Relaxed structures from a DFT study of B on Si's site next to interstitial O in SiC (P63mc); 4H polytype, on the hexagonal site of Si

They can include metastable forms, forms that only their symmetry keeps from distorting, and reference structures, such as a clean host or a free molecule. Many lattices were held, and may come from another functional. Learned potentials proposed many of the starting structures, and made any amorphous part.

A supercell with the defect (1 B, 80 C, 1 O and 79 Si atoms, net moment 1 μB), relaxed in HSE06:
161
Lattice="-6.1558 10.6622 0 7.6948 -2.6655 -10.0772 -12.3116 -5.3311 0" pbc="T T T"
Si -3.077 -5.333 -10.076
Si 1.545 -2.663 -10.076
Si 4.617 -2.668 -10.076
Si 3.078 0.002 -10.075
Si 0.049 -5.338 -10.04
Si -1.521 -2.621 -10.041
C -6.16 -5.334 -8.187
C -3.094 -5.341 -8.171
C -7.691 -2.664 -8.195
C -4.614 -2.669 -8.195
C 1.54 -2.664 -8.184
C 4.617 -2.666 -8.185
C -1.535 -2.645 -8.151
C -9.23 0.003 -8.195
C -6.15 0.005 -8.199
C -3.078 -0.001 -8.195
C -0.001 0.001 -8.188
C 3.076 0.003 -8.185
C -10.777 2.663 -8.187
C -7.696 2.671 -8.195
C -4.617 2.668 -8.194
C -1.543 2.665 -8.191
C 1.538 2.667 -8.185
C -3.073 5.33 -8.184
C 0.002 5.328 -8.186
C -6.133 5.325 -8.149
Si -6.154 -3.556 -7.565
Si -3.078 -3.559 -7.556
Si -7.687 -0.883 -7.578
Si -4.616 -0.891 -7.567
Si 1.537 -0.886 -7.556
Si 4.613 -0.888 -7.556
Si -9.234 1.78 -7.564
Si -6.157 1.781 -7.566
Si -3.085 1.774 -7.566
Si -0.008 1.774 -7.565
Si 3.081 1.78 -7.561
Si -7.697 4.445 -7.555
Si -1.537 4.44 -7.557
Si 1.543 4.445 -7.562
Si -3.078 7.107 -7.555
Si -0.002 7.105 -7.556
Si -4.625 -6.225 -7.546
Si 0.003 -3.552 -7.546
Si -1.543 -0.878 -7.544
Si -4.605 4.437 -7.54
C -7.702 -6.218 -5.661
C -6.153 -3.555 -5.669
C -3.082 -3.561 -5.661
C -9.227 -3.544 -5.661
C -10.763 -0.887 -5.663
C -7.678 -0.878 -5.693
C -4.617 -0.892 -5.67
C -1.551 -0.891 -5.657
C 1.534 -0.886 -5.66
C -12.315 1.771 -5.661
C -9.234 1.779 -5.667
C -6.159 1.782 -5.67
C -3.093 1.77 -5.67
C -0.024 1.764 -5.671
C -10.785 4.435 -5.65
C -7.697 4.443 -5.659
C -1.539 4.437 -5.661
C -6.156 7.109 -5.653
C -3.08 7.107 -5.66
C -4.612 4.44 -5.65
Si -7.677 -2.641 -5.064
Si -9.207 0.002 -5.063
Si 1.516 2.654 -5.081
Si -6.164 -5.328 -5.035
Si -4.614 -2.667 -5.042
Si -1.545 -2.672 -5.038
Si -6.145 0.008 -5.048
Si -3.085 -0.003 -5.039
Si -0.015 -0.013 -5.04
Si 3.073 0.008 -5.039
Si -10.775 2.656 -5.034
Si -7.695 2.669 -5.041
Si -4.623 2.666 -5.037
Si -1.561 2.659 -5.046
Si -9.24 5.326 -5.037
Si -6.155 5.331 -5.036
Si -3.075 5.332 -5.034
Si 0.003 5.325 -5.04
Si -4.617 7.998 -5.035
Si -1.54 7.997 -5.04
C -9.25 -5.311 -3.15
C -11.006 -2.799 -3.215
C -4.606 -2.668 -3.152
C -7.67 -2.558 -3.17
C -9.139 -0.051 -3.168
C -0.054 -0.061 -3.156
C -6.126 0.018 -3.155
C -1.616 2.645 -3.159
C -13.851 2.667 -3.151
C -7.695 2.67 -3.151
C -12.306 -0.022 -3.15
C -3.089 -0.011 -3.149
C -10.767 2.629 -3.146
C -4.636 2.668 -3.148
C -9.246 5.318 -3.147
C -6.157 5.332 -3.146
C -3.075 5.332 -3.146
C -12.336 5.353 -3.146
C -7.707 7.972 -3.149
C -4.616 7.998 -3.147
B -8.882 -1.585 -2.84
Si -10.849 -4.525 -2.533
Si -7.729 -4.374 -2.522
Si -12.422 -1.799 -2.532
Si -3.075 -1.785 -2.519
Si -6.117 -1.749 -2.526
Si -10.734 0.821 -2.521
Si -13.842 0.89 -2.52
Si -7.657 0.9 -2.527
Si -4.608 0.898 -2.517
Si -1.562 0.871 -2.52
Si -9.238 3.541 -2.521
Si -15.386 3.563 -2.521
Si -12.31 3.554 -2.524
Si -6.163 3.559 -2.518
Si -3.111 3.555 -2.52
Si -10.78 6.22 -2.522
Si -7.704 6.205 -2.519
Si -4.614 6.222 -2.519
Si -6.175 8.851 -2.519
O -9.98 -2.262 -2.36
C -10.784 -4.444 -0.638
C -12.315 -1.786 -0.638
C -6.133 -1.771 -0.625
C -13.843 0.89 -0.626
C -10.759 0.879 -0.626
C -7.679 0.902 -0.627
C -4.611 0.892 -0.62
C -1.542 0.885 -0.624
C -15.384 3.561 -0.627
C -12.307 3.557 -0.629
C -9.231 3.552 -0.625
C -6.152 3.56 -0.621
C -3.079 3.555 -0.623
C -13.85 6.237 -0.626
C -10.771 6.222 -0.625
C -7.695 6.216 -0.622
C -4.613 6.222 -0.623
C -9.226 8.884 -0.621
C -6.156 8.88 -0.623
C -9.183 -1.749 -0.275
Si -12.305 -0.009 -0.011
Si -0.005 -0.003 -0.001
Si -13.846 2.668 -0.01
Si -10.771 2.662 -0.01
Si -7.69 2.671 -0.002
Si -1.541 2.66 -0.001
Si -15.393 5.341 -0.011
Si -12.312 5.334 -0.01
Si -9.236 5.328 -0.004
Si -6.154 5.333 -0.001
Si -3.074 5.331 -0.007
Si -10.762 7.996 0.001
Si -7.693 7.992 0.001
Si -4.614 7.999 -0.007
